Relaxed structures from a DFT study of these cases:
- HfCl4 adsorbed on a full inhibitor layer of aniline (bound by aniline + OH* → C6H6N* + H2O; 4.3 per nm²) on amorphous InGaZnO4 with 6.9 OH per nm²
- the reaction [C6H6N]* + HfCl4 → Cl* + [C6H6N]HfCl3 at a full inhibitor layer of aniline (bound by aniline + OH* → C6H6N* + H2O; 4.3 per nm²) on amorphous InGaZnO4 with 6.9 OH per nm²
- the reaction O-H* + HfCl4 → O-HfCl3* + HCl at a full inhibitor layer of aniline (bound by aniline + OH* → C6H6N* + H2O; 4.3 per nm²) on amorphous InGaZnO4 with 6.9 OH per nm²
- the reaction HfCl4 → HfCl3* + Cl* at a full inhibitor layer of aniline (bound by aniline + OH* → C6H6N* + H2O; 4.3 per nm²) on amorphous InGaZnO4 with 6.9 OH per nm²
- HfCl4 adsorbed on a full inhibitor layer of aniline (bound by aniline + OH* → C6H6N* + H2O; 4.3 per nm²), less one molecule per cell, on amorphous InGaZnO4 with 6.9 OH per nm²
- the reaction HfCl4 → HfCl3* + Cl* at a full inhibitor layer of aniline (bound by aniline + OH* → C6H6N* + H2O; 4.3 per nm²), less one molecule per cell, on amorphous InGaZnO4 with 6.9 OH per nm²
- the reaction [C6H6N]* + HfCl4 → Cl* + [C6H6N]HfCl3 at a full inhibitor layer of aniline (bound by aniline + OH* → C6H6N* + H2O; 4.3 per nm²), less one molecule per cell, on amorphous InGaZnO4 with 6.9 OH per nm²
- the reaction O-H* + HfCl4 → O-HfCl3* + HCl at a full inhibitor layer of aniline (bound by aniline + OH* → C6H6N* + H2O; 4.3 per nm²), less one molecule per cell, on amorphous InGaZnO4 with 6.9 OH per nm²

They can include metastable forms and reference structures, such as a clean host or a free molecule. Learned potentials proposed many of the starting structures, and made any amorphous part.

A slab (C30Cl4Ga12H39HfIn12N5O50Zn12), relaxed in r2SCAN+rVV10 with the first 49 atoms held:
165
Lattice="10.829 0 0 0.3179 10.7511 0 0 0 30" pbc="T T F"
H 6.159 1.301 6.038
H 9.985 6.903 6
O 6.706 1.677 6.732
H 1.831 8.44 6.737
O 10.09 6.826 6.95
O 8.868 9.608 7.05
H 6.772 5.285 7.134
O 2.513 8.651 7.381
H 3.297 10.146 7.561
Zn 3.717 7.121 7.902
Zn 6.086 3.032 8.03
O 6.423 4.947 7.963
O 2.601 5.678 8.016
In 7.698 0.346 8.124
Zn 0.766 6.134 8.088
Ga 9.493 8.29 8.071
O 3.888 10.652 8.162
O 5.386 7.717 8.442
O 4.489 2.702 9.114
O 0.259 7.92 9.051
O 1.716 3.176 9.243
Zn 1.709 9.127 9.236
Ga 4.83 9.322 9.173
O 7.258 2.042 9.269
In 2.622 1.39 9.402
H 9.552 5.044 9.396
O 10.501 5.272 9.447
O 6.345 10.305 9.376
O 8.415 7.617 9.45
In 3.377 4.463 9.578
In 6.727 6.307 9.645
O 9.246 10.389 9.787
O 0.994 0.127 9.881
O 3.435 8.629 10.243
In 5.629 1.426 10.6
O 8.09 4.944 10.619
O 4.987 5.459 10.582
Ga 10.218 0.599 10.681
O 9.913 2.411 10.734
Zn 8.079 2.971 10.749
In 10.23 7.105 10.838
In 7.68 9.351 10.783
In 0.573 3.853 10.89
O 3.678 0.929 11.12
O 2.184 5.177 11.183
Zn 4.381 7.154 11.381
O 6.287 7.765 11.385
O 6.467 2.804 11.964
Zn 2.419 8.977 11.968
O 0.559 8.53 11.827
O 6.538 0.06 11.972
O 10.43 5.529 12.208
Zn 5.689 4.577 12.306
O 1.472 2.372 12.381
Ga 8.694 4.987 12.433
O 8.769 8.306 12.444
O 9.975 0.35 12.575
Ga 2.904 1.241 12.781
O 3.316 7.378 12.918
Ga 7.12 7.55 13.079
Ga 10.283 9.328 13.096
O 7.181 5.721 13.207
O 8.91 3.406 13.339
In 2.303 5.463 13.264
O 2.895 10.233 13.278
In 6.543 1.296 13.564
O 4.217 4.609 13.612
In 10.658 2.194 13.737
O 4.363 1.647 13.878
Zn 4.165 8.7 14.085
O 6.071 8.518 14.203
Ga 4.679 3.253 14.747
O 1.081 4.02 14.67
H 0.928 7.552 14.678
O 6.533 2.978 14.808
O 1.276 6.625 14.787
O 11.007 9.065 14.754
O 7.454 0.097 15.015
Zn 1.833 10.116 15.007
O 1.083 1.193 15.105
Ga 8.216 3.774 15.139
O 9.164 5.4 15.481
Ga 10.974 5.386 15.544
Ga 6.968 9.31 15.637
O 9.486 2.541 15.716
H 3.896 5.711 15.708
O 3.31 9.123 15.735
O 8.3 8.083 15.856
Zn 8.725 0.907 16.183
H 4.001 9.566 16.27
In 1.542 2.685 16.428
N 3.785 3.149 16.442
Zn 10.058 8.846 16.467
C 3.765 5.556 16.774
H 6.447 1.328 16.946
Ga 8.401 6.546 16.948
H 4.144 2.337 16.954
Cl 6.936 4.703 16.975
N 5.711 9.573 17.012
O 10.324 6.996 17.223
H 3.578 7.629 17.167
C 3.783 4.271 17.309
O 0.83 4.692 17.293
H 10.574 0.199 17.384
H 5.478 8.671 17.42
N 9.953 10.552 17.464
C 3.606 6.644 17.609
H 10.86 4.386 17.796
C 5.975 1.048 17.885
H 1.819 0.563 17.951
C 5.667 10.549 18.009
Cl 1.547 8.82 18.092
N 1.625 1.529 18.195
H 7.605 8.294 18.443
N 7.543 7.283 18.474
H 9.334 2.17 18.616
Hf 0.807 6.56 18.627
C 3.672 4.084 18.684
C 9.262 0.032 18.842
H 6.526 2.866 18.856
C 6.003 1.926 18.964
C 3.456 6.463 18.993
H 3.67 3.083 19.088
C 4.953 10.29 19.187
C 9.168 1.345 19.305
H 4.413 9.353 19.275
Cl 9.832 5.06 19.433
H 9.471 8.712 19.395
H 7.19 4.757 19.48
C 3.508 5.173 19.524
C 1.459 1.651 19.57
H 1.265 3.772 19.559
C 6.984 6.893 19.68
H 3.41 7.315 19.66
C 9.38 9.738 19.731
H 1.871 10.288 19.998
C 6.834 5.56 20.102
C 5.376 1.61 20.16
C 1.3 2.896 20.184
C 4.665 0.422 20.253
H 6.667 8.927 20.293
C 1.458 0.527 20.419
C 8.889 1.606 20.636
H 3.415 5.022 20.593
C 6.53 7.889 20.567
Cl 0.847 7.222 20.909
H 5.415 2.291 20.999
H 8.841 2.634 20.977
C 9.094 9.999 21.068
H 4.129 0.177 21.161
C 6.261 5.26 21.329
C 8.69 0.555 21.524
C 1.17 3.037 21.555
H 6.19 4.22 21.628
H 8.956 9.167 21.748
C 1.328 0.665 21.79
C 5.933 7.58 21.777
H 1.031 4.03 21.971
C 5.788 6.255 22.177
C 1.191 1.919 22.38
H 5.594 8.386 22.419
H 1.639 10.521 22.402
H 8.481 0.756 22.567
H 5.336 6.006 23.128
H 1.081 2.019 23.452

A slab (C30Cl4Ga12H39HfIn12N5O50Zn12), relaxed in r2SCAN+rVV10 with the first 49 atoms held:
165
Lattice="10.829 0 0 0.3179 10.7511 0 0 0 30" pbc="T T F"
H 6.159 1.301 6.038
H 9.985 6.903 6
O 6.706 1.677 6.732
H 1.831 8.44 6.737
O 10.09 6.826 6.95
O 8.868 9.608 7.05
H 6.772 5.285 7.134
O 2.513 8.651 7.381
H 3.297 10.146 7.561
Zn 3.717 7.121 7.902
Zn 6.086 3.032 8.03
O 6.423 4.947 7.963
O 2.601 5.678 8.016
In 7.698 0.346 8.124
Zn 0.766 6.134 8.088
Ga 9.493 8.29 8.071
O 3.888 10.652 8.162
O 5.386 7.717 8.442
O 4.489 2.702 9.114
O 0.259 7.92 9.051
O 1.716 3.176 9.243
Zn 1.709 9.127 9.236
Ga 4.83 9.322 9.173
O 7.258 2.042 9.269
In 2.622 1.39 9.402
H 9.552 5.044 9.396
O 10.501 5.272 9.447
O 6.345 10.305 9.376
O 8.415 7.617 9.45
In 3.377 4.463 9.578
In 6.727 6.307 9.645
O 9.246 10.389 9.787
O 0.994 0.127 9.881
O 3.435 8.629 10.243
In 5.629 1.426 10.6
O 8.09 4.944 10.619
O 4.987 5.459 10.582
Ga 10.218 0.599 10.681
O 9.913 2.411 10.734
Zn 8.079 2.971 10.749
In 10.23 7.105 10.838
In 7.68 9.351 10.783
In 0.573 3.853 10.89
O 3.678 0.929 11.12
O 2.184 5.177 11.183
Zn 4.381 7.154 11.381
O 6.287 7.765 11.385
O 6.467 2.804 11.964
Zn 2.419 8.977 11.968
O 0.565 8.517 11.846
O 6.59 0.09 11.965
O 10.435 5.528 12.2
O 1.502 2.386 12.312
Zn 5.664 4.574 12.301
Ga 8.704 4.988 12.402
O 8.777 8.294 12.44
O 9.986 0.326 12.563
Ga 2.911 1.239 12.84
O 3.297 7.344 12.91
Ga 7.121 7.528 13.061
Ga 10.285 9.307 13.116
O 7.197 5.707 13.159
O 8.94 3.382 13.27
In 2.262 5.448 13.265
O 3.015 10.181 13.275
In 6.495 1.285 13.591
In 10.693 2.137 13.644
O 4.201 4.61 13.622
O 4.396 1.716 13.908
O 6.064 8.548 14.117
Zn 4.147 8.589 14.149
O 0.987 4.055 14.682
O 1.175 6.601 14.71
H 0.926 7.556 14.667
O 1.383 1.231 14.812
Ga 4.728 3.331 14.809
O 11.015 9.145 14.787
O 6.584 2.948 14.968
Ga 8.307 3.597 15.034
Zn 1.889 10.108 14.972
O 7.365 0.073 15.051
O 9.546 2.313 15.58
Ga 6.964 9.217 15.589
O 9.059 5.153 15.699
Ga 10.923 5.432 15.672
O 8.406 8.083 15.74
O 3.21 8.965 15.793
H 3.512 5.707 15.907
Cl 6.164 5.817 16.05
Zn 8.702 0.748 16.204
In 1.522 2.651 16.295
H 3.935 9.313 16.359
N 3.769 3.135 16.47
Zn 10.139 8.758 16.532
Ga 8.204 6.522 16.74
H 5.887 1.119 16.808
H 4.096 2.286 16.936
C 3.471 5.482 16.965
N 5.704 9.257 16.99
O 10.462 6.847 17.053
O 0.782 4.509 17.334
C 3.646 4.177 17.417
H 5.634 8.306 17.35
H 10.548 0.129 17.475
H 1.977 0.438 17.546
H 3.246 7.521 17.488
N 9.922 10.461 17.538
C 5.802 0.755 17.829
H 10.785 4.171 17.767
N 1.467 1.255 17.881
C 3.29 6.511 17.867
C 5.879 10.143 18.055
N 7.749 7.161 18.449
H 9.095 2.105 18.54
H 6.465 4.825 18.596
H 8.116 8.085 18.643
Cl 1.332 8.677 18.551
H 6.197 2.665 18.711
Hf 0.651 6.339 18.701
C 3.548 3.895 18.778
C 5.977 1.62 18.903
C 9.575 10.748 18.918
H 3.651 2.876 19.13
Cl 9.597 4.776 19.219
C 3.177 6.232 19.241
C 9.08 1.326 19.299
C 1.689 1.376 19.261
C 5.802 9.686 19.374
H 3.297 10.413 19.404
H 0.466 3.116 19.512
C 6.581 5.329 19.549
C 7.217 6.576 19.582
H 5.612 8.635 19.561
C 3.277 4.91 19.681
H 9.716 8.734 19.654
C 9.553 9.771 19.906
C 2.484 0.454 19.951
C 1.106 2.404 20.005
H 3.097 7.039 19.96
C 5.913 1.153 20.208
C 5.998 10.555 20.432
C 8.941 1.676 20.633
H 5.648 3.768 20.661
H 3.174 4.679 20.733
C 6.126 4.736 20.716
C 7.318 7.218 20.83
H 8.824 2.721 20.896
H 7.785 8.192 20.882
H 6.085 1.816 21.043
Cl 0.434 6.765 21.039
C 9.419 10.119 21.245
C 2.649 0.543 21.326
C 1.298 2.512 21.372
H 5.974 10.169 21.445
C 8.969 0.698 21.616
H 3.569 10.548 21.831
H 0.819 3.328 21.904
C 6.249 5.367 21.948
C 6.843 6.625 21.987
H 9.457 9.338 21.996
C 2.068 1.576 22.053
H 8.888 0.97 22.661
H 5.889 4.892 22.852
H 6.95 7.148 22.931
H 2.205 1.643 23.125

A slab (C30Ga12H39In12N5O50Zn12), relaxed in r2SCAN+rVV10 with the first 49 atoms held:
160
Lattice="10.829 0 0 0.3179 10.7511 0 0 0 30" pbc="T T F"
H 6.159 1.301 6.038
H 9.985 6.903 6
O 6.706 1.677 6.732
H 1.831 8.44 6.737
O 10.09 6.826 6.95
O 8.868 9.608 7.05
H 6.772 5.285 7.134
O 2.513 8.651 7.381
H 3.297 10.146 7.561
Zn 3.717 7.121 7.902
Zn 6.086 3.032 8.03
O 6.423 4.947 7.963
O 2.601 5.678 8.016
In 7.698 0.346 8.124
Zn 0.766 6.134 8.088
Ga 9.493 8.29 8.071
O 3.888 10.652 8.162
O 5.386 7.717 8.442
O 4.489 2.702 9.114
O 0.259 7.92 9.051
O 1.716 3.176 9.243
Zn 1.709 9.127 9.236
Ga 4.83 9.322 9.173
O 7.258 2.042 9.269
In 2.622 1.39 9.402
H 9.552 5.044 9.396
O 10.501 5.272 9.447
O 6.345 10.305 9.376
O 8.415 7.617 9.45
In 3.377 4.463 9.578
In 6.727 6.307 9.645
O 9.246 10.389 9.787
O 0.994 0.127 9.881
O 3.435 8.629 10.243
In 5.629 1.426 10.6
O 8.09 4.944 10.619
O 4.987 5.459 10.582
Ga 10.218 0.599 10.681
O 9.913 2.411 10.734
Zn 8.079 2.971 10.749
In 10.23 7.105 10.838
In 7.68 9.351 10.783
In 0.573 3.853 10.89
O 3.678 0.929 11.12
O 2.184 5.177 11.183
Zn 4.381 7.154 11.381
O 6.287 7.765 11.385
O 6.467 2.804 11.964
Zn 2.419 8.977 11.968
O 0.567 8.525 11.812
O 6.571 0.076 11.983
O 1.527 2.374 12.235
O 10.415 5.533 12.203
Zn 5.68 4.582 12.29
Ga 8.693 4.983 12.439
O 8.766 8.309 12.442
O 10.005 0.334 12.554
Ga 2.916 1.247 12.852
O 3.299 7.349 12.911
Ga 7.111 7.55 13.082
Ga 10.285 9.316 13.066
O 8.921 3.295 13.179
O 7.178 5.72 13.195
In 2.287 5.422 13.266
O 3.05 10.171 13.257
In 6.524 1.308 13.587
In 10.748 2.163 13.591
O 4.254 4.651 13.646
O 4.416 1.721 13.919
O 6.01 8.47 14.211
Zn 4.1 8.611 14.155
O 1.032 4.038 14.587
H 1.025 7.504 14.628
O 1.519 1.288 14.699
O 11.071 9.148 14.704
Ga 4.721 3.332 14.807
O 1.307 6.575 14.757
Zn 1.886 10.163 14.915
O 7.429 0.063 15.023
O 6.588 2.999 14.977
Ga 8.365 3.469 14.971
O 9.108 5.087 15.34
O 9.588 2.182 15.507
O 8.314 8.023 15.609
Ga 6.958 9.256 15.603
Ga 0.173 5.386 15.697
O 3.247 9.117 15.84
H 3.821 5.94 15.911
Zn 8.864 0.591 16.186
In 1.603 2.65 16.259
H 3.977 9.529 16.343
Zn 10.207 8.58 16.352
N 3.808 3.294 16.497
Ga 8.511 6.423 16.51
H 6.269 1.25 16.674
O 10.314 6.743 16.886
H 4.177 2.49 17.013
C 3.633 5.711 16.957
N 5.834 9.463 17.098
O 0.608 4.265 17.202
H 2.1 0.264 17.281
C 3.686 4.392 17.405
H 3.167 7.731 17.438
H 5.603 8.582 17.545
N 10.042 10.182 17.48
N 7.169 5.853 17.648
H 6.263 6.298 17.575
H 10.939 10.674 17.579
C 5.999 1.03 17.7
N 1.607 1.066 17.664
C 3.269 6.729 17.836
H 0.99 4.749 17.944
C 5.909 10.482 18.05
H 6.357 3.036 18.358
H 9.298 4.444 18.404
C 6.033 2.043 18.652
H 9.495 7.858 18.727
C 3.436 4.119 18.754
C 9.487 10.01 18.802
C 7.439 5.408 18.937
C 1.501 0.935 19.04
H 2.328 9.598 19.024
H 3.47 3.095 19.106
H 9.102 1.368 19.207
C 8.599 4.666 19.206
C 2.987 6.45 19.168
C 9.248 8.737 19.314
H 0.892 2.962 19.415
C 5.513 10.252 19.373
C 8.921 0.372 19.602
C 3.087 5.14 19.626
H 5.185 9.257 19.662
C 2.053 10.442 19.652
H 5.655 6.239 19.799
H 2.682 7.245 19.839
C 1.113 2.001 19.865
C 5.639 1.801 19.962
C 6.552 5.661 19.993
C 5.211 0.524 20.307
C 8.852 4.197 20.487
C 8.77 8.58 20.611
H 5.667 2.598 20.694
H 9.744 3.608 20.664
H 2.879 4.898 20.662
C 8.466 0.213 20.901
H 8.594 7.58 20.992
C 1.931 10.281 21.021
C 1.008 1.834 21.239
H 4.882 0.317 21.319
C 6.816 5.187 21.27
C 8.543 9.692 21.41
H 8.286 1.092 21.508
C 7.967 4.451 21.531
H 2.108 9.305 21.461
C 1.259 0.602 21.833
H 0.719 2.679 21.856
H 6.114 5.402 22.068
H 8.178 9.569 22.422
H 8.171 4.08 22.528
H 1.166 0.476 22.904

A slab (C30Ga12H39In12N5O50Zn12), relaxed in r2SCAN+rVV10 with the first 49 atoms held:
160
Lattice="10.829 0 0 0.3179 10.7511 0 0 0 30" pbc="T T F"
H 6.159 1.301 6.038
H 9.985 6.903 6
O 6.706 1.677 6.732
H 1.831 8.44 6.737
O 10.09 6.826 6.95
O 8.868 9.608 7.05
H 6.772 5.285 7.134
O 2.513 8.651 7.381
H 3.297 10.146 7.561
Zn 3.717 7.121 7.902
Zn 6.086 3.032 8.03
O 6.423 4.947 7.963
O 2.601 5.678 8.016
In 7.698 0.346 8.124
Zn 0.766 6.134 8.088
Ga 9.493 8.29 8.071
O 3.888 10.652 8.162
O 5.386 7.717 8.442
O 4.489 2.702 9.114
O 0.259 7.92 9.051
O 1.716 3.176 9.243
Zn 1.709 9.127 9.236
Ga 4.83 9.322 9.173
O 7.258 2.042 9.269
In 2.622 1.39 9.402
H 9.552 5.044 9.396
O 10.501 5.272 9.447
O 6.345 10.305 9.376
O 8.415 7.617 9.45
In 3.377 4.463 9.578
In 6.727 6.307 9.645
O 9.246 10.389 9.787
O 0.994 0.127 9.881
O 3.435 8.629 10.243
In 5.629 1.426 10.6
O 8.09 4.944 10.619
O 4.987 5.459 10.582
Ga 10.218 0.599 10.681
O 9.913 2.411 10.734
Zn 8.079 2.971 10.749
In 10.23 7.105 10.838
In 7.68 9.351 10.783
In 0.573 3.853 10.89
O 3.678 0.929 11.12
O 2.184 5.177 11.183
Zn 4.381 7.154 11.381
O 6.287 7.765 11.385
O 6.467 2.804 11.964
Zn 2.419 8.977 11.968
O 0.565 8.529 11.811
O 6.567 0.074 11.982
O 1.528 2.378 12.248
O 10.417 5.536 12.204
Zn 5.681 4.582 12.288
Ga 8.695 4.985 12.435
O 8.762 8.31 12.451
O 10.006 0.337 12.556
Ga 2.919 1.246 12.847
O 3.3 7.352 12.912
Ga 7.107 7.546 13.078
Ga 10.283 9.32 13.069
O 8.93 3.308 13.191
O 7.182 5.718 13.197
In 2.28 5.423 13.266
O 3.047 10.174 13.258
In 6.535 1.307 13.585
In 10.749 2.165 13.609
O 4.25 4.651 13.638
O 4.42 1.716 13.916
O 6.015 8.454 14.226
Zn 4.103 8.61 14.158
O 1.027 4.039 14.601
H 1.019 7.504 14.629
O 1.509 1.285 14.722
O 11.071 9.138 14.704
Ga 4.726 3.331 14.793
O 1.306 6.576 14.758
Zn 1.883 10.158 14.914
O 7.445 0.043 15.001
O 6.592 3.005 14.967
Ga 8.369 3.483 14.981
O 9.104 5.093 15.399
O 9.576 2.185 15.518
Ga 6.957 9.254 15.612
Ga 0.181 5.393 15.715
O 8.311 8.027 15.698
O 3.256 9.128 15.843
H 3.784 5.932 15.888
Zn 8.834 0.602 16.205
In 1.629 2.657 16.268
H 3.984 9.56 16.335
Zn 10.214 8.596 16.367
N 3.831 3.295 16.492
H 6.263 1.29 16.579
Ga 8.537 6.426 16.59
C 3.662 5.71 16.945
O 10.348 6.756 16.91
H 4.203 2.488 17.001
N 5.827 9.528 17.099
O 0.654 4.279 17.22
H 2.112 0.262 17.275
C 3.752 4.396 17.4
H 3.216 7.732 17.435
N 10.082 10.215 17.476
H 10.975 10.723 17.53
C 6.094 1.086 17.629
H 5.585 8.664 17.573
N 1.651 1.073 17.677
N 7.247 5.877 17.799
H 6.343 6.33 17.766
C 3.35 6.734 17.835
H 1.043 4.775 17.951
C 6.003 10.554 18.032
H 6.551 3.096 18.211
H 9.383 4.432 18.458
C 6.237 2.115 18.555
C 3.592 4.133 18.763
H 9.527 7.917 18.765
C 9.594 10.068 18.826
C 1.631 0.964 19.058
H 3.658 3.113 19.123
C 7.57 5.431 19.076
H 2.468 9.628 19.052
H 9.296 1.429 19.218
C 3.157 6.466 19.186
C 8.729 4.671 19.293
H 1.043 2.997 19.428
C 9.346 8.806 19.361
C 5.718 10.355 19.389
C 9.114 0.442 19.632
C 3.297 5.161 19.647
H 5.393 9.375 19.725
C 2.227 10.484 19.678
C 5.955 1.903 19.898
C 1.29 2.045 19.885
H 2.89 7.265 19.869
H 5.842 6.29 20.023
C 6.739 5.699 20.174
C 5.524 0.642 20.299
H 6.071 2.708 20.612
C 9.039 4.204 20.562
H 9.93 3.602 20.698
H 3.161 4.928 20.697
C 8.95 8.671 20.687
C 8.742 0.303 20.96
H 8.768 7.679 21.085
C 2.183 10.35 21.055
H 5.286 0.458 21.34
C 1.263 1.905 21.265
C 7.058 5.226 21.438
H 2.391 9.384 21.503
C 8.814 9.793 21.493
H 8.63 1.191 21.572
C 8.211 4.476 21.647
C 1.55 0.684 21.866
H 1.008 2.762 21.879
H 6.399 5.452 22.269
H 8.52 9.688 22.53
H 8.459 4.108 22.635
H 1.517 0.578 22.943

A slab (C30Cl4Ga12H39HfIn12N5O50Zn12), relaxed in r2SCAN+rVV10 with the first 49 atoms held:
165
Lattice="10.829 0 0 0.3179 10.7511 0 0 0 30" pbc="T T F"
H 6.159 1.301 6.038
H 9.985 6.903 6
O 6.706 1.677 6.732
H 1.831 8.44 6.737
O 10.09 6.826 6.95
O 8.868 9.608 7.05
H 6.772 5.285 7.134
O 2.513 8.651 7.381
H 3.297 10.146 7.561
Zn 3.717 7.121 7.902
Zn 6.086 3.032 8.03
O 6.423 4.947 7.963
O 2.601 5.678 8.016
In 7.698 0.346 8.124
Zn 0.766 6.134 8.088
Ga 9.493 8.29 8.071
O 3.888 10.652 8.162
O 5.386 7.717 8.442
O 4.489 2.702 9.114
O 0.259 7.92 9.051
O 1.716 3.176 9.243
Zn 1.709 9.127 9.236
Ga 4.83 9.322 9.173
O 7.258 2.042 9.269
In 2.622 1.39 9.402
H 9.552 5.044 9.396
O 10.501 5.272 9.447
O 6.345 10.305 9.376
O 8.415 7.617 9.45
In 3.377 4.463 9.578
In 6.727 6.307 9.645
O 9.246 10.389 9.787
O 0.994 0.127 9.881
O 3.435 8.629 10.243
In 5.629 1.426 10.6
O 8.09 4.944 10.619
O 4.987 5.459 10.582
Ga 10.218 0.599 10.681
O 9.913 2.411 10.734
Zn 8.079 2.971 10.749
In 10.23 7.105 10.838
In 7.68 9.351 10.783
In 0.573 3.853 10.89
O 3.678 0.929 11.12
O 2.184 5.177 11.183
Zn 4.381 7.154 11.381
O 6.287 7.765 11.385
O 6.467 2.804 11.964
Zn 2.419 8.977 11.968
O 0.553 8.529 11.844
O 6.554 0.066 11.983
O 10.425 5.533 12.188
O 1.527 2.386 12.266
Zn 5.683 4.572 12.289
Ga 8.703 4.987 12.422
O 8.747 8.301 12.466
O 9.995 0.348 12.553
Ga 2.923 1.251 12.851
O 3.306 7.356 12.911
Ga 7.088 7.516 13.062
Ga 10.253 9.334 13.081
O 8.95 3.349 13.22
O 7.195 5.698 13.196
In 2.284 5.423 13.267
O 3.037 10.18 13.261
In 6.503 1.268 13.607
In 10.75 2.184 13.623
O 4.258 4.654 13.631
O 4.407 1.736 13.925
Zn 4.122 8.584 14.177
O 6.047 8.369 14.276
O 1.09 4.061 14.644
H 0.94 7.531 14.601
O 1.202 6.595 14.663
O 1.476 1.28 14.759
Ga 4.752 3.358 14.808
O 10.928 9.246 14.774
Zn 1.832 10.147 14.882
O 6.608 2.949 14.955
Ga 8.362 3.524 15.008
O 7.711 10.678 14.994
O 9.565 2.186 15.487
O 9.149 5.078 15.548
Ga 6.923 9.155 15.714
Ga 0.212 5.395 15.753
H 3.398 5.916 15.788
O 3.153 9.067 15.793
Zn 8.896 0.511 15.981
O 8.286 8.069 16.247
In 1.658 2.649 16.293
H 3.883 9.468 16.316
N 3.827 3.336 16.491
Zn 10.204 8.628 16.515
H 6.325 1.171 16.679
C 3.335 5.72 16.852
Ga 8.612 6.33 16.879
O 10.468 6.788 16.942
H 4.234 2.57 17.037
Cl 6.516 5.56 17.021
N 5.597 9.466 17.016
H 2.08 0.221 17.279
O 0.581 4.2 17.28
H 2.669 7.689 17.286
C 3.65 4.461 17.354
H 10.694 0.11 17.471
H 5.338 8.587 17.46
N 10.108 10.374 17.469
C 5.949 0.972 17.675
N 1.78 1.077 17.735
C 2.942 6.734 17.715
H 1.063 4.691 17.958
C 5.679 10.483 17.966
H 6.512 2.902 18.411
C 6.059 1.946 18.66
C 3.645 4.259 18.733
H 8.073 9.041 18.665
C 9.513 10.633 18.741
H 8.838 4.536 18.761
N 8.893 5.539 18.947
H 10.321 1.676 19.032
H 2.231 9.521 19.013
C 1.813 0.916 19.103
H 3.9 3.285 19.127
C 2.904 6.521 19.086
C 5.15 10.286 19.242
H 9.776 7.941 19.321
C 8.512 9.825 19.277
C 9.63 0.98 19.488
H 4.667 9.346 19.467
H 1.655 3.003 19.581
C 3.282 5.284 19.593
C 2.199 10.383 19.675
C 10.008 5.853 19.755
H 2.602 7.317 19.754
C 5.549 1.721 19.933
C 1.742 2.004 19.989
C 10.235 7.22 19.981
Cl 5.955 7.165 20.15
C 4.928 0.515 20.211
H 10.433 3.862 20.48
C 10.622 4.921 20.615
C 8.081 10.023 20.584
H 5.608 2.483 20.694
H 3.291 5.105 20.662
C 9.219 1.153 20.801
Hf 7.868 6.079 20.804
C 11.043 7.654 21.024
H 7.31 9.384 20.991
C 2.273 10.211 21.047
H 4.504 0.338 21.191
H 0.316 8.719 21.185
C 8.302 0.281 21.369
C 1.788 1.818 21.361
H 9.625 1.969 21.387
H 2.404 9.212 21.449
Cl 7.322 3.997 21.602
C 0.621 5.372 21.637
C 1.903 0.547 21.912
C 0.829 6.731 21.853
H 1.75 2.681 22.016
H 1.076 4.649 22.301
H 7.977 0.408 22.394
H 1.443 7.06 22.682
Cl 8.41 7.13 22.823
H 1.962 0.408 22.984
